Relaxed structures from a DFT study of Sc on In's site at the coherent twin boundary on (111) in InAs (F-43m)

They can include metastable forms and reference structures, such as a clean host or a free molecule. Learned potentials proposed many of the starting structures, and made any amorphous part.

A guest at one site (As120In119Sc), relaxed in r2SCAN:
240
Lattice="12.9594 -7.4821 0 0 14.9643 0 0 0 35.287" pbc="T T T"
As 6.48 -3.74 2.637
As 10.802 -3.743 2.635
As 0 0.001 2.624
As 4.317 0 2.635
As 8.64 0 2.639
As 2.159 3.739 2.635
As 6.481 3.742 2.637
As 10.802 3.744 2.635
As 0.001 7.482 2.637
As 4.321 7.483 2.639
As 8.643 7.482 2.635
As 2.159 11.226 2.634
In 8.641 -4.988 3.516
In 2.155 -1.243 3.525
In 6.478 -1.245 3.516
In 10.801 -1.25 3.516
In 0.001 2.489 3.526
In 4.32 2.494 3.516
In 8.643 2.497 3.516
In 2.16 6.233 3.516
In 6.484 6.237 3.516
In 10.806 6.239 3.526
In 0.001 9.978 3.516
In 4.318 9.979 3.516
As 8.64 -4.987 6.161
As 2.164 -1.248 6.167
As 6.481 -1.246 6.161
As 10.8 -1.246 6.161
As 0.001 2.498 6.167
As 4.321 2.495 6.161
As 8.64 2.494 6.161
As 2.161 6.236 6.161
As 6.48 6.236 6.161
As 10.798 6.234 6.167
As 0.001 9.976 6.161
As 4.321 9.976 6.161
In 10.8 -6.234 7.048
In 4.324 -2.495 7.05
In 8.641 -2.493 7.048
In 2.162 1.248 7.048
In 6.481 1.248 7.048
In 10.801 1.248 7.048
In 0.001 4.993 7.05
In 4.321 4.989 7.048
In 8.638 4.987 7.05
In 2.162 8.73 7.048
In 6.481 8.73 7.047
In 0.001 12.47 7.048
As 10.8 -6.235 9.702
As 4.321 -2.494 9.703
As 8.641 -2.494 9.702
As 2.161 1.248 9.702
As 6.481 1.247 9.702
As 10.8 1.247 9.702
As 0.001 4.989 9.703
As 4.321 4.989 9.702
As 8.64 4.988 9.704
As 2.161 8.73 9.702
As 6.481 8.729 9.702
As 0.001 12.47 9.702
In 8.64 -4.988 10.583
In 2.16 -1.247 10.582
In 6.481 -1.247 10.583
In 10.8 -1.246 10.583
In 0.001 2.494 10.583
In 4.321 2.494 10.583
In 8.64 2.494 10.583
In 2.161 6.236 10.583
In 6.48 6.235 10.583
In 10.8 6.235 10.583
In 0.001 9.976 10.583
In 4.321 9.976 10.583
As 8.641 -4.988 13.227
As 2.161 -1.247 13.227
As 6.481 -1.247 13.227
As 10.8 -1.247 13.228
As 0.001 2.494 13.227
As 4.321 2.495 13.227
As 8.641 2.494 13.228
As 2.161 6.236 13.228
As 6.481 6.236 13.227
As 10.801 6.235 13.227
As 0.001 9.976 13.227
As 4.321 9.976 13.227
In 6.48 -3.741 14.108
In 10.8 -3.741 14.108
In 0.001 0 14.108
In 4.321 0 14.108
In 8.64 0 14.109
In 2.161 3.741 14.108
In 6.48 3.741 14.108
In 10.8 3.741 14.108
In 0.001 7.482 14.108
In 4.321 7.482 14.109
In 8.64 7.482 14.108
In 2.161 11.223 14.108
As 6.48 -3.741 16.753
As 10.8 -3.741 16.753
As 0.001 0 16.753
As 4.32 0 16.753
As 8.64 0 16.754
As 2.16 3.741 16.753
As 6.48 3.741 16.754
As 10.8 3.741 16.753
As 0.001 7.482 16.754
As 4.32 7.482 16.754
As 8.64 7.482 16.753
As 2.16 11.223 16.753
In 10.8 -6.235 17.635
In 4.32 -2.494 17.635
In 8.64 -2.494 17.635
In 2.16 1.247 17.634
In 6.48 1.247 17.635
In 10.8 1.247 17.635
In 0 4.988 17.635
In 4.32 4.988 17.635
In 8.64 4.988 17.635
In 2.16 8.729 17.635
In 6.48 8.729 17.635
In 0 12.47 17.634
As 10.799 -6.235 20.28
As 4.32 -2.494 20.28
As 8.639 -2.494 20.28
As 2.16 1.247 20.28
As 6.48 1.247 20.28
As 10.8 1.247 20.28
As 0 4.988 20.28
As 4.32 4.988 20.28
As 8.64 4.988 20.28
As 2.16 8.729 20.28
As 6.48 8.729 20.28
As 0 12.47 20.28
In 8.639 -4.989 21.161
In 2.159 -1.247 21.161
In 6.479 -1.247 21.161
In 10.799 -1.248 21.161
In 0 2.493 21.161
In 4.319 2.493 21.161
In 8.639 2.493 21.161
In 2.16 6.234 21.161
In 6.479 6.235 21.161
In 10.799 6.235 21.161
In 0 9.976 21.161
In 4.319 9.976 21.161
As 8.639 -4.989 23.806
As 2.159 -1.247 23.805
As 6.479 -1.247 23.805
As 10.799 -1.248 23.805
As -0.001 2.493 23.805
As 4.319 2.494 23.806
As 8.639 2.493 23.805
As 2.159 6.234 23.805
As 6.479 6.235 23.805
As 10.799 6.235 23.805
As -0.001 9.976 23.806
As 4.319 9.976 23.805
In 6.478 -3.742 24.691
In 10.799 -3.742 24.692
In -0.001 -0.001 24.693
In 4.318 -0.001 24.692
In 8.638 -0.001 24.691
In 2.158 3.74 24.692
In 6.479 3.74 24.691
In 10.799 3.741 24.692
In -0.001 7.481 24.691
In 4.319 7.481 24.691
In 8.639 7.481 24.692
In 2.159 11.223 24.692
As 6.478 -3.741 27.345
As 10.8 -3.742 27.346
As -0.001 0 27.347
As 4.318 -0.001 27.346
As 8.639 0 27.346
As 2.158 3.74 27.346
As 6.48 3.741 27.345
As 10.799 3.742 27.346
As -0.001 7.481 27.345
As 4.319 7.482 27.346
As 8.64 7.481 27.346
As 2.16 11.224 27.346
In 8.639 -4.988 28.222
In 2.159 -1.247 28.23
In 6.479 -1.247 28.226
In 10.799 -1.248 28.227
In 0 2.493 28.23
In 4.32 2.494 28.222
In 8.64 2.494 28.226
In 2.16 6.234 28.226
In 6.48 6.236 28.227
In 10.8 6.235 28.23
In 0 9.976 28.222
In 4.319 9.976 28.226
As 8.635 -4.986 30.866
As 2.157 -1.246 30.874
As 6.478 -1.248 30.871
As 10.8 -1.248 30.871
As -0.001 2.491 30.874
As 4.323 2.496 30.866
As 8.639 2.495 30.871
As 2.158 6.234 30.871
As 6.48 6.234 30.871
As 10.801 6.236 30.874
As -0.001 9.971 30.866
As 4.319 9.977 30.871
In 10.79 -6.23 31.754
In 4.318 -2.493 31.753
In 8.639 -2.493 31.751
In 6.48 1.246 31.751
In 10.798 1.247 31.751
In 2.168 1.252 31.755
In 0 4.986 31.753
In 4.319 4.989 31.751
In 8.641 4.989 31.753
In 2.161 8.728 31.751
In 6.479 8.728 31.751
In 0 12.46 31.755
As 10.809 -6.241 34.401
As 4.316 -2.492 34.398
As 8.635 -2.49 34.396
As 2.15 1.241 34.401
As 6.485 1.249 34.397
As 10.799 1.242 34.397
As 0 4.984 34.399
As 4.324 4.991 34.396
As 8.643 4.99 34.398
As 2.161 8.723 34.396
As 6.475 8.731 34.397
As 0 12.482 34.401
In 6.476 -3.739 35.279
In 10.791 -3.742 35.273
Sc -0.001 0 35.278
In 4.323 0.008 35.273
In 8.64 0.001 35.282
In 2.168 3.739 35.273
In 6.483 3.743 35.279
In 10.805 3.735 35.273
In 0 7.478 35.279
In 4.32 7.482 35.282
In 8.637 7.49 35.273
In 2.155 11.216 35.273
